Relaxed structures from a DFT study of the reaction Ga (adatom) + Ge (top layer) → Ga (top layer) + Ge (adatom) (an adatom's exchange into the top layer) on clean Si(001)-2×1, with its top layer of Ge

They can include metastable forms and reference structures, such as a clean host or a free molecule. Learned potentials proposed many of the starting structures, and made any amorphous part.

A slab (GaGe16H32Si96, net moment 1 μB), relaxed in r2SCAN+rVV10 with the first 64 atoms held:
145
Lattice="15.3748 0 0 0 15.3748 0 0 0 25" pbc="T T F"
H 1.922 0.789 6
H 5.766 0.789 6
H 9.609 0.789 6
H 13.453 0.789 6
H 1.922 3.055 6
H 5.766 3.055 6
H 9.609 3.055 6
H 13.453 3.055 6
H 1.922 4.633 6
H 5.766 4.633 6
H 9.609 4.633 6
H 13.453 4.633 6
H 1.922 6.899 6
H 5.766 6.899 6
H 9.609 6.899 6
H 13.453 6.899 6
H 1.922 8.476 6
H 5.766 8.476 6
H 9.609 8.476 6
H 13.453 8.476 6
H 1.922 10.742 6
H 5.766 10.742 6
H 9.609 10.742 6
H 13.453 10.742 6
H 1.922 12.32 6
H 5.766 12.32 6
H 9.609 12.32 6
H 13.453 12.32 6
H 1.922 14.586 6
H 5.766 14.586 6
H 9.609 14.586 6
H 13.453 14.586 6
Si 1.922 1.922 6.968
Si 5.766 1.922 6.968
Si 9.609 1.922 6.968
Si 13.453 1.922 6.968
Si 1.922 5.766 6.968
Si 5.766 5.766 6.968
Si 9.609 5.766 6.968
Si 13.453 5.766 6.968
Si 1.922 9.609 6.968
Si 5.766 9.609 6.968
Si 9.609 9.609 6.968
Si 13.453 9.609 6.968
Si 1.922 13.453 6.968
Si 5.766 13.453 6.968
Si 9.609 13.453 6.968
Si 13.453 13.453 6.968
Si 0 1.922 8.327
Si 3.844 1.922 8.327
Si 7.687 1.922 8.327
Si 11.531 1.922 8.327
Si 0 5.766 8.327
Si 3.844 5.766 8.327
Si 7.687 5.766 8.327
Si 11.531 5.766 8.327
Si 0 9.609 8.327
Si 3.844 9.609 8.327
Si 7.687 9.609 8.327
Si 11.531 9.609 8.327
Si 0 13.453 8.327
Si 3.844 13.453 8.327
Si 7.687 13.453 8.327
Si 11.531 13.453 8.327
Si 3.895 -0.001 9.684
Si 15.36 0.001 9.684
Si 3.857 3.843 9.684
Si 7.642 3.846 9.689
Si 11.544 3.844 9.685
Si 15.323 3.844 9.685
Si 3.895 7.685 9.683
Si 7.672 7.685 9.682
Si 11.578 7.685 9.685
Si 15.363 7.685 9.682
Si 3.855 11.534 9.679
Si 7.64 11.532 9.685
Si 11.545 11.534 9.682
Si 15.328 11.534 9.679
Si 7.675 15.372 9.686
Si 11.58 15.373 9.688
Si 1.945 0.001 10.963
Si 1.898 3.844 10.963
Si 9.594 3.852 10.976
Si 1.946 7.687 10.963
Si 9.628 7.677 10.965
Si 1.9 11.532 10.962
Si 9.59 11.527 10.967
Si 9.63 15.368 10.973
Si 13.476 0.005 11.121
Si 5.741 3.841 11.118
Si 13.426 3.847 11.121
Si 5.788 7.681 11.118
Si 13.478 7.685 11.112
Si 5.738 11.535 11.109
Si 13.433 11.542 11.106
Si 5.79 15.372 11.121
Si 1.92 1.922 12.301
Si 9.605 1.921 12.299
Si 1.921 5.766 12.3
Si 9.589 5.777 12.328
Si 1.924 9.61 12.297
Si 9.595 9.598 12.283
Si 9.6 13.441 12.319
Si 1.922 13.454 12.297
Si 5.762 1.919 12.513
Si 13.447 1.927 12.519
Si 5.769 5.757 12.518
Si 13.452 5.77 12.519
Si 5.756 9.616 12.492
Si 13.475 9.617 12.484
Si 5.76 13.448 12.517
Si 13.455 13.457 12.515
Si 11.477 9.517 13.728
Si 7.758 9.668 13.735
Si 3.769 1.794 13.793
Si 11.448 1.807 13.794
Si 7.757 2.037 13.789
Si 0.07 2.053 13.794
Si 0.073 5.637 13.794
Si 7.762 5.64 13.799
Si 3.772 5.894 13.79
Si 11.454 5.869 13.806
Si 3.774 9.48 13.786
Si 0.077 9.739 13.787
Si 0.075 13.325 13.791
Si 7.746 13.322 13.817
Si 3.766 13.582 13.793
Si 11.464 13.598 13.8
Ge 0.935 0.002 14.602
Ge 2.909 3.846 14.602
Ge 10.553 3.838 14.626
Ge 0.937 7.688 14.601
Ge 2.912 11.528 14.601
Ge 10.61 11.541 14.574
Ge 8.618 15.368 14.613
Ge 8.263 7.673 14.924
Ge 10.937 7.735 15.263
Ge 8.226 11.456 15.341
Ge 3.317 0.001 15.406
Ge 11.002 0.013 15.409
Ge 0.526 3.844 15.407
Ge 8.173 3.834 15.401
Ge 3.323 7.689 15.402
Ge 0.529 11.53 15.403
Ga 9.241 8.869 16.963

A slab (GaGe16H32Si96, net moment 1 μB), relaxed in r2SCAN+rVV10 with the first 64 atoms held:
145
Lattice="15.3748 0 0 0 15.3748 0 0 0 25" pbc="T T F"
H 1.922 0.789 6
H 5.766 0.789 6
H 9.609 0.789 6
H 13.453 0.789 6
H 1.922 3.055 6
H 5.766 3.055 6
H 9.609 3.055 6
H 13.453 3.055 6
H 1.922 4.633 6
H 5.766 4.633 6
H 9.609 4.633 6
H 13.453 4.633 6
H 1.922 6.899 6
H 5.766 6.899 6
H 9.609 6.899 6
H 13.453 6.899 6
H 1.922 8.476 6
H 5.766 8.476 6
H 9.609 8.476 6
H 13.453 8.476 6
H 1.922 10.742 6
H 5.766 10.742 6
H 9.609 10.742 6
H 13.453 10.742 6
H 1.922 12.32 6
H 5.766 12.32 6
H 9.609 12.32 6
H 13.453 12.32 6
H 1.922 14.586 6
H 5.766 14.586 6
H 9.609 14.586 6
H 13.453 14.586 6
Si 1.922 1.922 6.968
Si 5.766 1.922 6.968
Si 9.609 1.922 6.968
Si 13.453 1.922 6.968
Si 1.922 5.766 6.968
Si 5.766 5.766 6.968
Si 9.609 5.766 6.968
Si 13.453 5.766 6.968
Si 1.922 9.609 6.968
Si 5.766 9.609 6.968
Si 9.609 9.609 6.968
Si 13.453 9.609 6.968
Si 1.922 13.453 6.968
Si 5.766 13.453 6.968
Si 9.609 13.453 6.968
Si 13.453 13.453 6.968
Si 0 1.922 8.327
Si 3.844 1.922 8.327
Si 7.687 1.922 8.327
Si 11.531 1.922 8.327
Si 0 5.766 8.327
Si 3.844 5.766 8.327
Si 7.687 5.766 8.327
Si 11.531 5.766 8.327
Si 0 9.609 8.327
Si 3.844 9.609 8.327
Si 7.687 9.609 8.327
Si 11.531 9.609 8.327
Si 0 13.453 8.327
Si 3.844 13.453 8.327
Si 7.687 13.453 8.327
Si 11.531 13.453 8.327
Si 7.677 0.001 9.687
Si 11.577 0.002 9.69
Si 15.353 0.003 9.688
Si 3.855 3.841 9.679
Si 7.646 3.844 9.686
Si 11.552 3.842 9.677
Si 15.326 3.841 9.68
Si 3.891 7.69 9.679
Si 7.67 7.69 9.678
Si 11.575 7.688 9.686
Si 15.364 7.69 9.679
Si 3.864 11.529 9.688
Si 7.642 11.529 9.692
Si 11.54 11.53 9.689
Si 15.328 11.534 9.68
Si 3.888 15.372 9.68
Si 1.94 0 10.962
Si 9.631 0.008 10.982
Si 1.899 3.842 10.962
Si 9.603 3.846 10.963
Si 1.945 7.689 10.961
Si 9.62 7.69 10.963
Si 1.902 11.53 10.962
Si 9.586 11.521 10.987
Si 13.468 0.014 11.132
Si 5.739 3.834 11.106
Si 13.434 3.839 11.111
Si 5.784 7.694 11.107
Si 13.481 7.698 11.106
Si 5.749 11.518 11.131
Si 13.433 11.545 11.11
Si 5.784 15.358 11.109
Si 1.913 1.921 12.3
Si 9.621 1.946 12.317
Si 1.922 5.766 12.295
Si 9.625 5.768 12.284
Si 1.928 9.609 12.301
Si 9.607 9.585 12.327
Si 1.921 13.453 12.297
Si 9.611 13.454 12.316
Si 5.739 1.904 12.492
Si 13.433 1.937 12.538
Si 5.738 5.764 12.478
Si 13.473 5.769 12.482
Si 5.78 9.594 12.535
Si 13.47 9.625 12.495
Si 5.766 13.444 12.52
Si 13.451 13.461 12.518
Si 7.737 1.958 13.75
Si 7.743 5.627 13.703
Si 11.485 5.926 13.728
Si 3.761 1.784 13.791
Si 11.431 1.865 13.832
Si 0.066 2.059 13.797
Si 0.074 5.641 13.783
Si 3.767 5.892 13.786
Si 3.775 9.472 13.797
Si 11.486 9.527 13.773
Si 0.077 9.746 13.789
Si 7.78 9.668 13.83
Si 0.074 13.329 13.79
Si 7.756 13.286 13.808
Si 3.768 13.576 13.791
Si 11.463 13.607 13.808
Ge 0.93 0.007 14.602
Ge 2.91 3.84 14.597
Ge 0.93 7.692 14.597
Ge 2.91 11.524 14.602
Ge 10.599 11.556 14.607
Ge 8.637 15.322 14.619
Ge 10.715 3.941 14.788
Ge 8.536 7.604 14.768
Ge 8.163 3.812 15.254
Ge 11.065 7.696 15.34
Ge 11.011 0.03 15.41
Ge 0.528 3.853 15.404
Ge 3.313 7.68 15.405
Ge 0.527 11.536 15.404
Ge 8.224 11.494 15.406
Ge 3.313 15.368 15.406
Ga 9.382 5.738 16.681

A slab (GaGe16H32Si96, net moment 1 μB), relaxed in r2SCAN+rVV10 with the first 64 atoms held:
145
Lattice="15.3748 0 0 0 15.3748 0 0 0 22.5" pbc="T T F"
H 1.922 0.789 6
H 5.766 0.789 6
H 9.609 0.789 6
H 13.453 0.789 6
H 1.922 3.055 6
H 5.766 3.055 6
H 9.609 3.055 6
H 13.453 3.055 6
H 1.922 4.633 6
H 5.766 4.633 6
H 9.609 4.633 6
H 13.453 4.633 6
H 1.922 6.899 6
H 5.766 6.899 6
H 9.609 6.899 6
H 13.453 6.899 6
H 1.922 8.476 6
H 5.766 8.476 6
H 9.609 8.476 6
H 13.453 8.476 6
H 1.922 10.742 6
H 5.766 10.742 6
H 9.609 10.742 6
H 13.453 10.742 6
H 1.922 12.32 6
H 5.766 12.32 6
H 9.609 12.32 6
H 13.453 12.32 6
H 1.922 14.586 6
H 5.766 14.586 6
H 9.609 14.586 6
H 13.453 14.586 6
Si 1.922 1.922 6.968
Si 5.766 1.922 6.968
Si 9.609 1.922 6.968
Si 13.453 1.922 6.968
Si 1.922 5.766 6.968
Si 5.766 5.766 6.968
Si 9.609 5.766 6.968
Si 13.453 5.766 6.968
Si 1.922 9.609 6.968
Si 5.766 9.609 6.968
Si 9.609 9.609 6.968
Si 13.453 9.609 6.968
Si 1.922 13.453 6.968
Si 5.766 13.453 6.968
Si 9.609 13.453 6.968
Si 13.453 13.453 6.968
Si 0 1.922 8.327
Si 3.844 1.922 8.327
Si 7.687 1.922 8.327
Si 11.531 1.922 8.327
Si 0 5.766 8.327
Si 3.844 5.766 8.327
Si 7.687 5.766 8.327
Si 11.531 5.766 8.327
Si 0 9.609 8.327
Si 3.844 9.609 8.327
Si 7.687 9.609 8.327
Si 11.531 9.609 8.327
Si 0 13.453 8.327
Si 3.844 13.453 8.327
Si 7.687 13.453 8.327
Si 11.531 13.453 8.327
Si 3.873 0.003 9.677
Si 7.682 0.004 9.673
Si 3.855 3.844 9.683
Si 7.639 3.844 9.684
Si 11.547 3.844 9.69
Si 15.323 3.844 9.686
Si 3.874 7.684 9.677
Si 7.682 7.683 9.673
Si 11.587 7.69 9.694
Si 15.351 7.69 9.693
Si 3.853 11.531 9.676
Si 7.648 11.531 9.677
Si 11.564 11.531 9.683
Si 15.322 11.531 9.691
Si 11.587 15.372 9.694
Si 15.352 15.372 9.693
Si 9.604 11.531 10.949
Si 9.631 -0.001 10.967
Si 1.898 3.843 10.965
Si 9.585 3.844 10.969
Si 1.932 7.695 10.976
Si 9.631 7.689 10.967
Si 1.901 11.53 10.963
Si 1.933 15.367 10.977
Si 5.784 0.033 11.072
Si 5.743 3.843 11.112
Si 13.433 3.844 11.13
Si 5.785 7.653 11.072
Si 5.747 11.53 11.09
Si 13.435 11.531 11.147
Si 13.476 7.706 11.154
Si 13.476 15.356 11.154
Si 1.923 1.922 12.302
Si 9.617 1.92 12.306
Si 1.923 5.765 12.301
Si 9.616 5.769 12.307
Si 1.93 9.621 12.307
Si 9.649 9.623 12.284
Si 1.929 13.44 12.306
Si 9.649 13.441 12.284
Si 5.741 9.573 12.432
Si 5.74 13.488 12.433
Si 5.767 1.925 12.504
Si 13.465 1.919 12.53
Si 5.767 5.761 12.505
Si 13.465 5.769 12.531
Si 13.458 9.632 12.579
Si 13.457 13.431 12.58
Si 3.785 9.476 13.731
Si 7.733 9.633 13.671
Si 7.732 13.425 13.672
Si 3.785 13.584 13.732
Si 3.779 1.796 13.786
Si 11.464 1.798 13.802
Si 0.089 2.045 13.812
Si 7.757 2.057 13.789
Si 0.09 5.643 13.81
Si 7.757 5.625 13.791
Si 3.778 5.891 13.784
Si 11.463 5.894 13.803
Si 11.411 9.537 13.837
Si 0.118 9.772 13.846
Si 0.118 13.29 13.845
Si 11.411 13.528 13.837
Ge 8.652 0.033 14.609
Ge 2.92 3.844 14.605
Ge 10.598 3.845 14.605
Ge 0.975 7.697 14.603
Ge 8.653 7.65 14.61
Ge 0.973 15.365 14.603
Ge 3.31 11.53 14.887
Ge 8.163 11.529 15.098
Ge 10.816 11.532 15.082
Ge 0.542 3.844 15.418
Ge 8.211 3.841 15.403
Ge 3.366 7.704 15.369
Ge 11.021 7.695 15.407
Ge 3.365 15.357 15.367
Ge 11.021 15.371 15.406
Ge 0.693 11.531 15.507
Ga 5.691 11.529 15.815

A slab (GaGe16H32Si96, net moment 1 μB), relaxed in r2SCAN+rVV10 with the first 64 atoms held:
145
Lattice="15.3748 0 0 0 15.3748 0 0 0 22.5" pbc="T T F"
H 1.922 0.789 6
H 5.766 0.789 6
H 9.609 0.789 6
H 13.453 0.789 6
H 1.922 3.055 6
H 5.766 3.055 6
H 9.609 3.055 6
H 13.453 3.055 6
H 1.922 4.633 6
H 5.766 4.633 6
H 9.609 4.633 6
H 13.453 4.633 6
H 1.922 6.899 6
H 5.766 6.899 6
H 9.609 6.899 6
H 13.453 6.899 6
H 1.922 8.476 6
H 5.766 8.476 6
H 9.609 8.476 6
H 13.453 8.476 6
H 1.922 10.742 6
H 5.766 10.742 6
H 9.609 10.742 6
H 13.453 10.742 6
H 1.922 12.32 6
H 5.766 12.32 6
H 9.609 12.32 6
H 13.453 12.32 6
H 1.922 14.586 6
H 5.766 14.586 6
H 9.609 14.586 6
H 13.453 14.586 6
Si 1.922 1.922 6.968
Si 5.766 1.922 6.968
Si 9.609 1.922 6.968
Si 13.453 1.922 6.968
Si 1.922 5.766 6.968
Si 5.766 5.766 6.968
Si 9.609 5.766 6.968
Si 13.453 5.766 6.968
Si 1.922 9.609 6.968
Si 5.766 9.609 6.968
Si 9.609 9.609 6.968
Si 13.453 9.609 6.968
Si 1.922 13.453 6.968
Si 5.766 13.453 6.968
Si 9.609 13.453 6.968
Si 13.453 13.453 6.968
Si 0 1.922 8.327
Si 3.844 1.922 8.327
Si 7.687 1.922 8.327
Si 11.531 1.922 8.327
Si 0 5.766 8.327
Si 3.844 5.766 8.327
Si 7.687 5.766 8.327
Si 11.531 5.766 8.327
Si 0 9.609 8.327
Si 3.844 9.609 8.327
Si 7.687 9.609 8.327
Si 11.531 9.609 8.327
Si 0 13.453 8.327
Si 3.844 13.453 8.327
Si 7.687 13.453 8.327
Si 11.531 13.453 8.327
Si 3.889 0.002 9.679
Si 15.361 0.002 9.679
Si 3.862 3.846 9.69
Si 7.64 3.845 9.69
Si 11.537 3.845 9.689
Si 15.323 3.843 9.684
Si 3.881 7.678 9.667
Si 7.683 7.692 9.691
Si 11.576 7.688 9.69
Si 15.364 7.684 9.678
Si 3.857 11.535 9.676
Si 7.653 11.53 9.688
Si 11.55 11.536 9.681
Si 15.329 11.532 9.68
Si 7.674 15.372 9.687
Si 11.572 15.371 9.691
Si 1.942 0.003 10.961
Si 1.898 3.845 10.964
Si 9.583 3.863 10.985
Si 1.944 7.683 10.961
Si 9.638 7.701 10.998
Si 1.903 11.53 10.961
Si 9.606 11.535 10.978
Si 9.624 15.366 10.988
Si 5.782 0.011 11.109
Si 13.479 0.007 11.111
Si 13.427 3.841 11.115
Si 5.747 3.853 11.132
Si 5.768 7.656 11.082
Si 13.484 7.672 11.105
Si 5.742 11.54 11.1
Si 13.436 11.532 11.11
Si 1.919 1.922 12.3
Si 9.605 1.925 12.309
Si 1.918 5.766 12.305
Si 9.575 5.781 12.336
Si 1.932 9.606 12.294
Si 9.67 9.644 12.342
Si 9.594 13.435 12.34
Si 1.916 13.454 12.294
Si 5.707 9.584 12.427
Si 5.762 1.924 12.517
Si 13.447 1.922 12.515
Si 5.777 5.774 12.539
Si 13.444 5.758 12.512
Si 13.489 9.597 12.481
Si 5.736 13.465 12.496
Si 13.468 13.461 12.498
Si 7.711 9.508 13.612
Si 3.766 1.797 13.792
Si 11.454 1.797 13.799
Si 0.068 2.048 13.791
Si 7.752 2.074 13.802
Si 0.064 5.633 13.792
Si 7.766 5.682 13.845
Si 3.77 5.899 13.794
Si 11.449 5.887 13.792
Si 11.547 9.42 13.81
Si 3.777 9.472 13.789
Si 0.089 9.728 13.78
Si 0.076 13.321 13.789
Si 7.694 13.409 13.814
Si 3.758 13.591 13.787
Si 11.487 13.581 13.786
Ge 0.932 -0.001 14.602
Ge 8.636 0.046 14.62
Ge 2.906 3.849 14.603
Ge 10.575 3.845 14.609
Ge 0.938 7.677 14.605
Ge 2.92 11.528 14.59
Ge 10.821 11.488 14.628
Ge 8.505 7.672 14.97
Ga 8.374 11.457 15.007
Ge 3.314 0.004 15.407
Ge 0.523 3.841 15.403
Ge 8.2 3.853 15.415
Ge 3.328 7.689 15.411
Ge 11.053 7.664 15.435
Ge 0.534 11.521 15.396
Ge 11.022 15.37 15.41
Ge 7.324 9.519 16.149
